Relaxed structures: amorphous SiO2/HfO2 with an oxide layer of 75% Gd and 25% La

Each slab has the added oxide between SiO2 below and HfO2 above. Learned potentials melted, quenched and relaxed it. DFT then relaxed only its middle, for up to 12 steps.

A slab (Gd6Hf24La2O108Si24), relaxed in r2SCAN:
164
Lattice="10.5 0 0 0 10.5 0 0 0 29" pbc="T T F"
O 6.786 10.088 5.134
O 9.535 0.22 5.339
O 4.285 0.281 5.327
O 1.712 0.873 5.263
O 4.627 8.132 5.394
O 4.343 5.45 5.641
O 7.779 2.079 5.694
O 3.583 2.873 5.686
O 2.183 6.984 5.709
Si 5.308 9.598 5.745
Si 8.001 0.454 5.872
Si 3.167 1.306 5.895
O 9.868 6.897 6.018
Si 0.483 0.132 6.074
Si 3.774 6.914 6.105
O 8.024 4.979 6.285
O 0.832 9.074 6.348
Si 4.42 4.039 6.469
Si 0.841 7.464 6.497
Si 7.532 3.424 6.617
O 5.934 3.531 6.676
O 0.195 3.866 6.933
Si 8.569 6.41 6.908
O 7.524 7.674 7.15
O 5.565 9.463 7.342
O 7.997 10.326 7.401
O 0.487 0.898 7.521
O 3.092 1.121 7.5
O 3.866 6.94 7.75
Si 7.041 9.083 7.903
O 8.294 2.97 7.969
O 3.903 4.361 7.983
O 1.005 6.893 8.021
Si 9.825 3.528 8.127
O 9.058 6.115 8.418
Si 1.804 0.98 8.466
Si 3.947 5.738 8.856
O 1.755 2.535 9.093
Si 10.359 6.866 9.195
O 9.667 8.314 9.531
O 7.081 9.028 9.494
O 9.94 3.823 9.667
O 5.303 5.768 9.717
O 1.781 0.069 9.814
O 2.663 5.251 9.788
Si 2.335 3.68 10.129
Si 8.269 8.383 10.408
O 0.376 6.262 10.598
O 3.745 3 10.667
La 7.145 4.91 10.758
O 7.856 6.962 10.97
Si 10.068 3.205 11.212
Si 1.272 0.548 11.307
O 0.041 1.578 11.284
O 8.399 2.729 11.271
O 1.255 3.697 11.347
O 8.483 9.503 11.569
Gd 7.47 0.98 11.995
O 5.326 1.305 12.013
Si 3.979 2.138 12.006
O 2.624 1.125 12.204
O 9.683 4.545 12.214
Si 0.159 5.865 12.186
O 0.851 9.806 12.244
O 9.884 7.126 12.813
O 6.54 4.188 13.011
O 4.055 8.64 13.082
O 4.007 3.23 13.257
O 1.42 5.684 13.277
O 4.542 5.949 13.252
Hf 9.55 8.967 13.266
Si 5.066 4.433 13.595
O 8.892 0.491 13.683
Gd 2.462 9.939 13.895
Si 4.337 7.381 13.974
O 7.95 8.717 14.448
O 0.52 8.933 14.681
Si 1.893 5.9 14.813
O 2.879 7.256 14.895
O 9.301 2.647 15.002
Si 8.544 1.207 15.09
O 6.943 1.521 15.225
O 5.343 4.449 15.207
O 5.288 7.604 15.327
Gd 7.582 4.006 15.445
O 2.716 4.652 15.476
O 8.208 6.182 15.477
O 1.348 0.75 15.719
O 3.916 9.973 15.675
O 0.685 6.091 15.863
Hf 7.214 8.009 16.055
La 0.94 2.961 16.158
O 9.065 0.404 16.42
Hf 0.267 9.748 16.444
Gd 5.246 0.938 16.671
Hf 3.686 8.318 16.749
Hf 4.377 4.453 16.93
Hf 9.55 6.293 16.909
O 9.427 4.216 17.036
O 9.132 8.301 17.053
O 3.272 2.819 17.271
O 6.153 3.225 17.267
O 1.781 8.623 17.27
O 6.501 9.632 17.409
O 3.702 6.327 17.529
O 6.93 6.513 17.554
O 3.822 9.515 18.36
O 8.375 2.286 18.594
O 0.88 3.032 18.589
O 0.205 10.164 18.555
Gd 8.526 10.225 18.688
O 9.332 5.891 18.902
O 4.844 1.532 18.966
Hf 9.56 3.798 18.978
O 4.664 4.304 19.054
Hf 6.478 2.715 19.246
Hf 1.976 9.583 19.208
Hf 2.993 2.742 19.307
Hf 7.276 6.444 19.416
Hf 3.659 6.161 19.583
O 5.32 7.239 19.655
Gd 5.534 9.595 19.753
O 7.653 8.326 19.938
O 7.078 0.819 20.048
O 2.367 0.925 19.985
O 7.471 4.41 19.974
O 2.38 7.797 20.005
O 2.416 4.558 20.066
O 3.765 2.724 21.655
O 9.016 2.72 21.652
O 3.766 6.223 21.654
O 9.015 6.219 21.652
O 3.765 9.721 21.654
O 9.014 9.719 21.653
O 6.488 2.72 21.849
O 1.237 6.222 21.849
O 6.486 6.22 21.848
O 1.237 9.722 21.85
O 6.486 9.72 21.848
O 1.237 2.72 21.851
Hf 2.349 0.972 22.139
Hf 7.599 0.97 22.134
Hf 2.35 4.473 22.138
Hf 7.601 4.47 22.135
Hf 2.351 7.972 22.137
Hf 7.599 7.971 22.135
Hf 5.014 2.72 23.24
Hf 10.262 2.72 23.238
Hf 5.013 6.219 23.238
Hf 10.262 6.219 23.238
Hf 5.014 9.719 23.239
Hf 10.264 9.719 23.239
O 3.716 0.973 23.613
O 8.965 0.973 23.61
O 3.716 4.477 23.614
O 8.966 4.472 23.611
O 3.717 7.973 23.613
O 8.966 7.971 23.61
O 0.908 0.97 23.662
O 6.158 0.97 23.661
O 0.907 4.47 23.66
O 6.158 4.469 23.66
O 0.908 7.971 23.662
O 6.159 7.969 23.658

A slab (Gd6Hf24La2O108Si24), relaxed in r2SCAN:
164
Lattice="10.5 0 0 0 10.5 0 0 0 29" pbc="T T F"
O 10.209 9.089 5.17
O 5.078 9.391 5.235
O 7.659 10.104 5.16
O 9.969 1.146 5.258
O 5.818 1.536 5.275
O 4.571 6.675 5.351
O 2.568 8.235 5.37
O 1.618 2.688 5.521
Si 6.171 0 5.736
O 4.926 4.071 5.722
Si 9.177 10.267 5.691
O 2.42 5.132 5.762
Si 4.148 8.184 5.825
O 7.561 3.459 5.91
Si 1.2 8.951 5.884
O 1.77 10.483 5.896
Si 0.911 1.338 6.027
Si 6.017 2.934 6.114
Si 4.015 5.354 6.139
Si 1.333 4.062 6.355
O 10.188 4.301 6.362
Si 8.727 3.839 6.999
O 0.701 8.116 7.189
O 9.097 10.41 7.331
O 6.209 0.022 7.366
O 4.386 8.223 7.447
O 0.667 1.459 7.626
O 5.759 2.565 7.685
O 4.184 5.686 7.748
O 1.819 3.884 7.877
O 8.077 5.046 7.86
O 8.884 2.545 7.972
Si 9.695 1.157 8.217
Si 5.887 1.155 8.476
Si 4.749 7.035 8.508
O 6.361 6.863 8.718
Si 0.97 7.788 8.723
O 1.509 6.284 8.891
O 4.505 0.778 9.194
Si 1.506 4.709 9.241
Si 7.215 5.508 9.161
O 1.986 8.895 9.338
O 10.089 8.017 9.547
O 6.949 1.25 9.657
O 9.479 0.858 9.812
O 0.064 4.312 9.871
O 2.015 1.01 10.036
O 6.11 4.678 9.978
O 4.17 7.196 9.988
O 2.617 4.307 10.349
O 8.366 5.682 10.39
Si 3.608 0.99 10.486
Si 8.192 1.506 10.613
Si 1.899 9.947 10.557
O 8.526 3.045 10.927
Si 9.337 4.464 10.918
Si 10.211 8.276 11.142
O 4.023 2.287 11.344
O 3.371 10.075 11.333
O 0.592 9.646 11.447
La 5.357 6.172 11.513
Si 2.941 3.458 11.681
O 8.72 8.517 11.711
O 0.508 7.102 11.857
O 7.749 0.855 12.048
O 1.734 2.908 12.543
O 9.792 4.578 12.474
O 3.754 4.555 12.61
O 6.427 7.753 12.939
Si 7.941 8.245 13.082
Si 7.623 0.673 13.651
Gd 0.038 2.848 13.782
Gd 0.171 6.269 13.753
O 7.929 9.617 13.987
O 8.622 7.129 14.072
Si 3.753 5.034 14.18
O 8.759 1.65 14.316
O 5.205 5.702 14.321
O 2.552 6.115 14.416
O 6.315 1.093 14.559
O 3.688 3.79 15.218
O 10.172 4.528 15.247
O 0.525 7.969 15.221
La 6.608 7.059 15.476
Gd 2.747 8.104 15.566
O 2.954 10.421 15.672
O 4.961 8.529 15.823
O 0.81 2.273 15.889
Gd 5.199 0.09 16.244
Gd 7.712 2.307 16.19
Hf 1.768 0.855 16.857
Hf 0.312 4.065 17.041
Hf 10.232 7.909 16.991
O 8.203 8.247 17.033
O 7.559 0.413 17.079
Hf 4.161 3.96 17.113
O 5.786 2.644 17.431
O 0.411 9.887 17.351
O 2.281 4.768 17.515
O 5.419 5.592 17.484
O 1.848 7.468 17.474
O 3.162 2.142 17.617
O 9.007 3.167 17.714
O 10.209 5.933 17.814
O 0.757 2.566 18.538
O 5.728 9.653 18.484
Hf 7.879 9.669 18.539
O 2.694 9.902 18.537
Hf 2.297 6.329 19.012
O 9.624 8.398 19.063
O 4.21 3.974 19.281
O 9.442 0.357 19.389
Hf 5.651 6.055 19.445
Hf 0.666 9.691 19.435
Hf 5.782 2.538 19.505
Hf 2.54 2.665 19.527
O 4.027 7.257 19.478
Hf 9.5 2.444 19.569
Hf 4.233 9.712 19.686
Gd 9.229 6.279 19.849
O 4.248 1.229 19.867
O 7.038 7.445 19.866
O 7.122 1.157 19.983
O 6.667 4.37 20.024
O 1.796 4.515 20.096
O 1.44 7.818 20.095
O 1.571 0.921 20.169
O 9.312 4.22 20.204
O 0.245 2.613 21.668
O 5.495 2.615 21.672
O 0.25 6.116 21.67
O 5.498 6.114 21.671
O 0.248 9.617 21.67
O 5.498 9.616 21.672
O 2.773 2.615 21.869
O 8.024 2.614 21.867
O 2.777 6.113 21.868
O 8.026 6.114 21.865
O 2.776 9.615 21.868
O 8.025 9.614 21.874
Hf 1.662 0.863 22.153
Hf 6.913 0.864 22.157
Hf 1.663 4.364 22.154
Hf 6.912 4.364 22.154
Hf 1.665 7.864 22.154
Hf 6.914 7.864 22.156
Hf 4.248 2.614 23.259
Hf 9.499 2.613 23.255
Hf 4.25 6.112 23.258
Hf 9.499 6.113 23.255
Hf 4.25 9.614 23.257
Hf 9.502 9.613 23.259
O 0.298 0.865 23.627
O 5.546 0.866 23.63
O 0.295 4.364 23.625
O 5.545 4.363 23.628
O 0.297 7.865 23.626
O 5.547 7.862 23.628
O 3.105 0.864 23.68
O 8.356 0.866 23.683
O 3.103 4.365 23.683
O 8.354 4.364 23.678
O 3.106 7.865 23.68
O 8.356 7.861 23.682

A slab (Gd6Hf24La2O108Si24), relaxed in r2SCAN:
164
Lattice="10.5 0 0 0 10.5 0 0 0 30" pbc="T T F"
O 7.376 3.233 5.343
O 6.539 0.26 5.752
Si 7.037 1.801 6.129
O 9.09 5.178 6.244
O 6.461 5.6 6.298
Si 7.638 4.477 6.384
O 8.537 1.467 6.656
O 10.352 9.984 6.713
O 4.227 7.091 6.757
O 6.605 8.215 6.816
O 0.634 2.072 6.937
O 5.668 2.308 6.868
O 10.481 7.232 6.972
Si 6.073 9.755 6.968
Si 5.798 6.813 7.127
O 4.453 9.65 7.105
Si 9.944 0.983 7.243
O 2.06 8.692 7.238
O 3.15 3.108 7.334
O 0.946 4.693 7.345
Si 10.15 5.696 7.369
Si 0.469 8.68 7.489
Si 3.575 8.362 7.575
Si 1.544 3.213 7.674
O 7.687 3.846 7.882
Si 4.573 2.698 7.994
O 6.627 10.364 8.384
O 5.784 6.479 8.734
O 9.738 0.863 8.843
O 5.279 3.87 8.909
O 9.519 5.755 8.862
O 4.537 1.378 8.95
O 0.088 8.867 9.071
O 3.736 7.984 9.164
O 1.504 2.949 9.262
Si 6.876 3.673 9.267
Si 5.978 0.838 9.516
Si 0.076 2.112 9.75
O 6.997 2.114 9.689
O 9.523 3.308 9.821
Si 4.795 6.972 9.957
Si 9.074 4.82 10.094
O 7.471 4.726 10.324
O 3.865 5.778 10.592
Si 0.333 8.78 10.633
O 5.792 0.339 11.036
O 1.473 9.818 11.147
O 0.416 1.653 11.248
O 5.654 7.566 11.156
O 9.364 9.162 11.231
O 9.669 5.395 11.442
O 0.821 7.411 11.359
O 1.764 5.049 11.989
Si 3.405 5.133 11.997
Si 0.495 5.997 12.076
Si 1.18 0.566 12.158
O 3.986 3.72 12.406
O 8.001 0.639 12.467
Si 6.334 0.489 12.569
Si 9.044 9.938 12.597
O 2.374 0.929 13.105
O 3.769 6.211 13.238
Gd 6.158 7.577 13.235
O 10.485 10.464 13.176
O 5.872 9.684 13.34
O 6.062 1.804 13.505
O 0.032 6.231 13.627
O 8.465 8.86 13.662
O 9.121 3.83 13.899
O 7.83 6.197 14.073
La 3.862 2.311 14.153
Si 9.228 5.38 14.293
La 1.225 8.532 14.555
Gd 7.869 2.383 14.912
Si 3.821 6.045 14.9
O 5.259 6.705 15.2
Si 8.553 9.105 15.316
O 3.694 4.506 15.436
O 2.596 6.892 15.53
O 8.784 0.215 15.571
O 9.853 8.332 15.792
O 9.438 5.497 15.9
O 7.129 8.59 15.912
O 4.539 10.281 16.088
O 6.845 3.942 16.265
Gd 7.188 6.204 16.304
O 2.049 9.508 16.264
O 2.979 2.206 16.483
O 6.811 1.224 16.915
O 9.031 2.65 17.075
Hf 3.073 0.397 17.274
Hf 5.984 9.838 17.308
Hf 3.442 3.961 17.442
Hf 9.024 0.687 17.592
Gd 2.709 7.688 17.728
Gd 9.969 4.637 17.766
Hf 6.901 2.927 18
O 3.928 5.809 18.008
O 0.358 0.596 18.188
O 1.591 4.099 18.304
O 8.203 5.965 18.275
O 7.989 9.525 18.299
O 5.053 3.4 18.438
O 4.997 8.343 18.437
O 4.743 0.357 18.628
O 0.965 6.718 18.661
O 2.419 9.702 18.82
O 7.855 1.373 19.224
O 8.267 3.782 19.526
O 2.419 2.025 19.694
Hf 1.202 0.474 19.998
Gd 4.767 6.144 20.033
Hf 4.397 9.48 20.095
Hf 8.209 5.875 20.238
O 6.917 7.43 20.21
Hf 1.517 3.63 20.279
O 3.083 7.679 20.282
Hf 8.1 9.027 20.267
O 10.48 2.302 20.436
Hf 1.091 6.941 20.547
O 9.6 7.571 20.506
O 10.307 5.108 20.733
Hf 8.609 2.222 20.758
O 2.726 5.134 20.842
O 9.764 10.378 20.834
O 6.499 5.029 20.926
O 6.382 10.022 20.852
O 2.895 10.373 21.01
O 1.202 3.579 22.485
O 4.696 3.58 22.484
O 8.199 3.584 22.479
O 1.197 8.83 22.482
O 4.705 8.832 22.48
O 8.195 8.832 22.482
O 1.198 0.855 22.682
O 4.702 0.856 22.676
O 8.199 0.86 22.667
O 1.202 6.105 22.677
O 4.699 6.107 22.674
O 8.198 6.108 22.675
Hf 2.95 4.99 22.97
Hf 6.448 4.992 22.965
Hf 9.949 4.994 22.965
Hf 2.948 10.243 22.965
Hf 6.451 10.24 22.965
Hf 9.947 10.243 22.966
Hf 1.199 2.328 24.069
Hf 4.701 2.325 24.067
Hf 8.199 2.327 24.061
Hf 1.199 7.577 24.065
Hf 4.7 7.576 24.065
Hf 8.198 7.577 24.066
O 2.948 3.618 24.444
O 6.447 3.617 24.435
O 9.947 3.62 24.436
O 2.949 8.87 24.434
O 6.448 8.869 24.441
O 9.944 8.87 24.438
O 2.951 1.177 24.493
O 6.454 1.176 24.49
O 9.944 1.179 24.492
O 2.951 6.429 24.493
O 6.448 6.426 24.492
O 9.949 6.428 24.491

A slab (Gd6Hf24La2O108Si24), relaxed in r2SCAN:
164
Lattice="10.5 0 0 0 10.5 0 0 0 29" pbc="T T F"
O 6.931 1.698 5.072
O 6.355 4.455 5.301
O 7.755 9.486 5.296
O 8.863 3.273 5.42
O 6.727 7.056 5.571
Si 7.271 3.165 5.715
O 9.401 7.14 5.659
Si 6.895 0.259 5.873
O 0.881 2.665 5.909
O 5.298 10.439 5.875
O 4.234 6.1 5.986
Si 8.002 7.991 5.957
Si 5.842 5.8 6.116
O 1.516 6.285 6.124
O 3.029 1.208 6.493
O 3.01 3.944 6.516
Si 10.006 3.238 6.558
Si 2.876 5.554 6.709
Si 10.464 6.344 6.665
Si 2.219 2.569 6.827
O 10.113 4.796 7.003
Si 4.367 0.51 7.079
O 7.133 3.147 7.328
O 7.339 0.576 7.432
O 8.03 8.326 7.542
O 6.109 5.636 7.704
O 9.803 2.257 7.876
O 5.075 1.674 7.981
O 4.183 9.731 8.041
O 10.271 7.116 8.088
Si 6.678 1.872 8.199
O 2.779 5.827 8.309
O 1.797 2.549 8.407
Si 8.895 7.682 8.747
Si 0.365 2.715 9.105
Si 6.711 5.603 9.197
O 0.528 4.306 9.515
O 7.926 6.646 9.503
Si 1.886 5.249 9.626
Si 4.046 9.615 9.648
O 7.025 1.828 9.772
O 7.488 4.285 9.751
O 9.206 8.841 9.837
O 2.729 8.781 10.113
O 5.385 8.899 10.222
O 3.918 0.6 10.344
O 5.556 5.879 10.26
O 0.205 1.755 10.37
O 1.309 6.577 10.387
O 2.962 4.489 10.57
Si 6.753 3.15 10.688
O 5.188 3.489 10.784
Si 2.379 7.553 11.117
Si 4.434 5.008 11.162
O 3.695 6.676 11.436
Si 8.864 9.256 11.371
O 7.361 9.86 11.581
Si 0.457 1.089 11.831
Si 5.92 9.096 11.758
O 10 10.287 11.902
Si 3.682 0.678 11.957
O 2.027 0.597 12.107
O 7.4 3.221 12.163
O 9.043 7.985 12.338
La 7.783 5.94 12.48
O 4.666 9.939 12.481
O 6.099 7.745 12.615
O 1.966 7.961 12.631
O 4.798 4.992 12.789
O 4.02 1.947 12.906
O 0.194 2.109 13.031
Gd 4.096 7.04 13.63
La 5.96 3.171 13.949
Gd 0.176 7.93 13.897
Gd 2.084 2.402 14.031
O 9.552 6.016 13.966
O 7.011 5.107 14.504
O 7.116 10.139 14.836
O 2.361 4.332 14.89
O 0.048 9.869 15.111
O 2.56 0.551 15.223
O 4.899 8.526 15.183
O 2.709 7.089 15.41
Si 6.33 9.041 15.674
Gd 8.726 0.654 15.839
Si 1.197 0.187 15.945
Gd 8.621 5.722 15.885
O 7.251 2.467 16.001
O 0.074 7.181 16.125
O 7.332 7.794 16.113
O 0.375 1.613 16.203
Hf 1.614 5.587 16.157
O 10.415 4.391 16.61
Gd 3.645 8.376 17.055
O 5.953 9.598 17.262
O 1.491 9.773 17.315
O 2.471 4.527 17.703
O 8.915 9.541 17.695
O 5.198 1.669 17.925
O 8.902 1.698 17.925
Hf 6.999 2.761 17.923
Hf 0.142 2.877 17.918
O 1.867 7.031 17.949
O 5.368 7.128 18.002
Hf 0.107 8.142 17.96
O 8.903 6.939 18.053
O 1.979 1.951 18.171
O 5.496 4.184 18.2
Hf 7.174 8.108 18.179
O 8.206 4.308 18.295
Hf 3.725 3.042 18.493
O 3.634 9.757 19.026
Hf 5.376 0.246 19.349
Hf 1.9 0.307 19.384
Hf 8.951 0.262 19.416
O 0.272 4.389 19.36
Hf 1.981 5.648 19.452
Hf 9.091 5.567 19.503
Hf 5.221 5.772 19.451
O 0.224 9.61 19.521
O 7.105 9.573 19.607
O 7.114 1.657 19.791
O 0.084 1.616 19.856
O 3.613 4.38 19.929
O 7.137 6.635 19.866
O 0.186 6.91 19.866
O 3.704 1.604 19.977
O 3.607 6.889 19.956
O 1.898 0.458 21.541
O 5.401 0.459 21.54
O 8.896 0.452 21.538
O 1.892 5.707 21.539
O 5.399 5.709 21.536
O 8.901 5.702 21.537
O 1.899 2.983 21.729
O 5.398 2.985 21.727
O 8.898 2.978 21.733
O 1.898 8.233 21.73
O 5.398 8.235 21.728
O 8.9 8.23 21.729
Hf 0.148 1.865 22.021
Hf 3.648 1.868 22.022
Hf 7.147 1.865 22.023
Hf 0.147 7.113 22.023
Hf 3.646 7.119 22.019
Hf 7.147 7.117 22.017
Hf 8.898 4.45 23.121
Hf 1.898 4.451 23.12
Hf 5.398 4.452 23.118
Hf 1.898 9.7 23.122
Hf 5.399 9.701 23.121
Hf 8.898 9.699 23.121
O 0.146 0.49 23.493
O 3.648 0.493 23.492
O 7.148 0.492 23.497
O 0.149 3.299 23.547
O 3.649 3.302 23.547
O 7.145 3.302 23.547
O 0.145 5.741 23.497
O 3.646 5.743 23.489
O 7.147 5.743 23.489
O 0.149 8.549 23.549
O 3.649 8.551 23.549
O 7.147 8.55 23.544

A slab (Gd6Hf24La2O108Si24), relaxed in r2SCAN:
164
Lattice="10.5 0 0 0 10.5 0 0 0 30" pbc="T T F"
O 0.493 5.216 5.492
O 2.573 7.153 5.68
O 10.473 7.84 5.935
O 10.097 2.412 6.096
Si 1.056 6.641 6.118
O 5.292 7.533 6.2
O 3.752 9.564 6.232
O 7.954 8.522 6.346
Si 0.107 3.94 6.484
Si 3.743 7.962 6.532
O 7.368 5.939 6.56
O 5.491 1.182 6.699
Si 6.806 7.455 6.816
O 10.063 10.273 6.823
Si 9.496 8.738 6.888
O 2.925 1.389 6.971
Si 4.159 0.345 7.125
O 8.011 1.134 7.232
Si 9.605 1.288 7.204
O 1.523 3.655 7.189
O 6.892 3.44 7.353
O 9.396 4.462 7.422
Si 6.64 1.864 7.63
Si 7.82 4.749 7.586
O 1.114 6.364 7.71
Si 2.595 2.684 7.862
O 3.295 7.754 8.097
O 3.906 3.559 8.181
O 6.683 7.696 8.428
O 9.544 8.254 8.449
O 5.128 5.672 8.649
O 10.08 1.79 8.698
O 4.412 10.347 8.661
Si 2.109 6.927 8.842
O 7.615 5.301 9.104
O 6.284 1.548 9.195
O 2.072 2.208 9.298
Si 4.027 4.717 9.302
Si 6.416 6.373 9.312
O 2.679 5.591 9.531
Si 5.262 0.505 9.868
Si 0.72 1.612 9.938
O 1.214 7.785 9.879
Si 10.076 7.828 9.905
O 1.186 0.114 10.476
O 9.552 6.368 10.468
O 6.005 6.885 10.725
O 5.962 9.847 10.795
O 4.419 4.378 10.857
O 4.287 0.973 11.072
O 9.56 8.851 11.051
O 0.354 2.377 11.338
O 3.289 9.297 11.892
Si 1.905 10.17 11.885
Si 9.214 6.099 12.037
Si 4.785 10.045 11.972
Si 6.261 7.024 12.269
Si 4.269 4.753 12.463
O 7.803 6.702 12.529
Si 9.938 8.718 12.649
O 9.509 4.678 12.7
O 5.637 8.421 12.77
O 0.938 9.266 12.809
O 2.022 0.99 12.863
Si 0.831 2.186 12.925
O 2.979 5.661 12.916
O 10.259 7.083 12.863
O 5.436 5.844 12.991
O 4.612 3.463 13.309
O 4.957 0.179 13.449
O 1.781 3.285 13.647
O 8.808 9.262 13.576
O 10.101 1.937 13.933
Gd 0.993 5.356 13.903
La 3.886 7.544 14.424
Gd 6.9 9.855 14.37
Gd 3.918 1.88 14.459
Gd 8.313 3.675 14.467
O 7.255 1.69 14.587
O 10.331 4.274 15.447
O 5.811 8.128 15.358
O 1.15 6.958 15.608
O 7.89 5.331 15.842
O 5.361 2.992 15.973
O 4.34 5.916 15.994
O 5.085 0.335 16.163
La 0.348 2.217 16.308
O 2.844 8.852 16.394
O 0.275 9.483 16.391
O 7.814 10.316 16.437
Hf 6.723 1.583 16.501
O 2.699 2.813 16.633
Si 1.322 8.248 16.596
Gd 6.502 6.705 16.825
Hf 4.228 4.249 16.942
O 8.312 2.813 17.055
Gd 9.766 5.671 17.068
O 8.534 7.543 17.401
Hf 9.1 9.366 17.494
Hf 4.226 9.736 17.575
O 1.031 7.721 18.131
O 5.588 8.393 18.178
O 0.638 4.018 18.266
O 5.783 4.619 18.325
O 0.895 1.262 18.416
O 6.455 1.609 18.546
O 3.785 0.954 18.642
O 3.214 4.505 18.654
Hf 2.374 2.641 18.897
Hf 7.567 3.362 18.946
O 8.731 5.043 19.027
O 9.052 10.243 19.218
O 3.389 8.951 19.345
O 9.098 2.633 19.992
Hf 1.802 7.917 19.99
Hf 10.324 0.913 20.081
Hf 5.183 1.317 20.096
Hf 10.348 4.424 20.062
Hf 5.086 8.036 20.128
Hf 4.621 4.815 20.151
O 3.548 6.613 20.25
O 3.809 2.835 20.346
O 0.858 6.189 20.538
O 6.079 6.308 20.543
O 1.102 2.784 20.572
O 6.302 3.051 20.586
O 1.034 9.754 20.594
O 5.859 9.908 20.573
O 4.964 1.084 22.228
O 10.215 1.081 22.224
O 4.965 4.588 22.23
O 10.216 4.583 22.22
O 4.964 8.084 22.23
O 10.213 8.082 22.221
O 2.244 1.081 22.427
O 7.494 1.081 22.414
O 2.246 4.58 22.424
O 7.495 4.581 22.415
O 2.245 8.083 22.425
O 7.491 8.079 22.422
Hf 1.132 2.83 22.709
Hf 6.379 2.83 22.705
Hf 1.132 6.331 22.706
Hf 6.377 6.328 22.713
Hf 1.131 9.83 22.709
Hf 6.379 9.831 22.707
Hf 3.719 1.081 23.815
Hf 8.965 1.079 23.806
Hf 3.717 4.58 23.816
Hf 8.967 4.578 23.805
Hf 3.717 8.081 23.817
Hf 8.968 8.077 23.806
O 2.572 2.831 24.241
O 5.015 2.834 24.182
O 7.821 2.828 24.229
O 10.263 2.833 24.18
O 2.571 6.331 24.236
O 5.014 6.332 24.192
O 7.822 6.326 24.234
O 10.263 6.328 24.177
O 2.573 9.831 24.24
O 5.016 9.833 24.186
O 7.823 9.832 24.229
O 10.264 9.827 24.18

A slab (Gd6Hf24La2O108Si24), relaxed in r2SCAN:
164
Lattice="10.5 0 0 0 10.5 0 0 0 29" pbc="T T F"
O 1.396 0.926 5.053
O 4.021 1.155 5.095
O 2.792 8.955 5.1
O 6.609 2.054 5.248
O 0.823 3.657 5.358
Si 2.76 0.124 5.513
O 9.337 1.757 5.5
O 4.261 6.503 5.55
O 4.731 3.863 5.623
Si 0.438 2.083 5.743
Si 5.057 2.26 5.781
O 1.676 6.366 5.947
Si 2.963 7.455 5.931
O 9.622 5.495 6.16
Si 7.914 2.068 6.253
Si 0.707 5.04 6.297
Si 5.08 5.308 6.348
O 6.716 5.609 6.361
Si 8.201 5.135 6.93
O 8.079 3.522 6.957
O 2.84 0.066 7.132
O 0.707 1.94 7.325
O 7.493 1.018 7.444
O 5.08 1.998 7.394
O 3.342 8.028 7.408
O 5.368 9.921 7.707
O 1.086 4.467 7.809
O 4.499 5.243 7.877
Si 3.788 9.513 7.901
Si 6.01 0.874 8.123
O 8.447 5.785 8.387
Si 0.792 3.009 8.528
O 9.773 3.019 9.2
Si 5.08 5.497 9.382
O 8.048 8.479 9.461
O 3.615 9.23 9.493
O 6.414 6.394 9.574
Si 7.96 6.82 9.554
O 5.855 1.348 9.656
O 1.707 2.322 9.683
O 8.888 0.517 9.85
O 5.46 4.036 9.966
O 3.96 6.472 10.067
Si 9.084 2.081 10.344
Si 4.065 8.037 10.523
Si 6.012 2.654 10.633
Si 8.267 9.702 10.562
O 7.66 2.728 10.853
O 8.914 6.544 10.878
O 5.548 8.329 11.074
Si 1.353 1.626 11.152
O 1.534 10.484 11.208
O 7.041 10.294 11.426
O 10.247 1.946 11.491
O 0.776 7.879 11.451
Si 9.753 7.563 11.843
O 3.15 8.263 11.824
O 9.109 9.043 11.791
O 5.099 2.546 11.959
Si 1.765 9.082 12.017
Si 5.856 9.496 12.175
O 2.174 2.408 12.251
O 4.647 10.452 12.575
Si 4.384 2.661 13.421
O 9.697 7.061 13.398
O 6.174 8.766 13.607
O 1.767 9.296 13.626
O 3.625 4.088 13.77
O 10.018 4.368 13.983
Gd 1.427 3.097 14.144
O 3.46 1.599 14.309
O 5.797 2.729 14.336
Si 10.193 5.897 14.517
Gd 4.175 9.686 14.523
O 1.149 6.413 15.034
Gd 7.722 4.175 15.124
O 7.715 1.362 15.27
O 6.095 5.677 15.336
O 0.839 1.361 15.375
La 7.315 7.815 15.407
Gd 0.707 8.627 15.425
Si 6.216 1.772 15.633
La 3.843 5.503 15.575
O 8.975 6.061 15.593
O 5.116 0.68 15.995
O 2.438 3.673 16.34
O 5.37 8.551 16.316
O 9.261 9.254 16.309
O 2.403 9.483 16.409
Gd 9.55 1.171 16.489
Gd 2.906 1.338 16.466
O 9.025 3.348 16.622
O 6.266 2.989 16.762
O 7.455 7.78 18.028
O 4.015 5.144 18.108
O 0.492 7.914 18.08
O 0.552 2.577 18.175
O 3.891 2.587 18.228
O 0.519 5.145 18.249
O 3.807 7.847 18.247
Hf 5.595 8.953 18.243
O 7.456 10.353 18.15
O 0.333 10.464 18.194
O 3.876 10.423 18.297
Hf 9.38 3.939 18.43
O 7.445 4.867 18.351
Hf 9.162 8.982 18.389
Hf 2.18 3.821 18.459
Hf 5.616 3.84 18.477
Hf 2.196 9.051 18.508
O 8.972 2.236 19.48
O 5.877 2.29 19.713
Hf 7.432 6.413 19.694
Hf 0.456 6.509 19.741
Hf 3.919 6.467 19.747
Hf 7.415 0.942 19.799
Hf 0.452 1.211 19.753
Hf 3.982 1.215 19.784
O 5.707 7.536 19.799
O 9.175 7.537 19.857
O 2.198 2.322 19.978
O 2.15 7.591 20.029
O 5.62 5.04 20.197
O 2.262 5.054 20.153
O 9.238 5.061 20.215
O 9.171 10.245 20.193
O 2.113 10.312 20.176
O 5.667 10.273 20.187
O 0.427 0.936 21.847
O 3.937 0.936 21.849
O 7.426 0.936 21.85
O 0.431 6.187 21.846
O 3.935 6.185 21.848
O 7.429 6.186 21.848
O 0.431 3.656 22.036
O 3.933 3.655 22.038
O 7.435 3.656 22.04
O 0.427 8.907 22.05
O 3.93 8.906 22.047
O 7.425 8.905 22.049
Hf 2.183 4.77 22.325
Hf 5.683 4.773 22.325
Hf 9.182 4.771 22.326
Hf 2.179 10.018 22.331
Hf 5.678 10.023 22.336
Hf 9.175 10.019 22.333
Hf 0.429 2.183 23.43
Hf 3.931 2.184 23.431
Hf 7.431 2.185 23.433
Hf 0.428 7.43 23.436
Hf 3.929 7.431 23.436
Hf 7.425 7.43 23.437
O 2.179 0.884 23.803
O 5.679 0.888 23.812
O 9.176 0.885 23.806
O 2.18 3.326 23.849
O 2.179 6.131 23.802
O 5.68 6.133 23.806
O 9.179 6.133 23.805
O 5.682 3.33 23.851
O 9.184 3.328 23.855
O 2.179 8.573 23.859
O 5.676 8.577 23.865
O 9.175 8.574 23.86
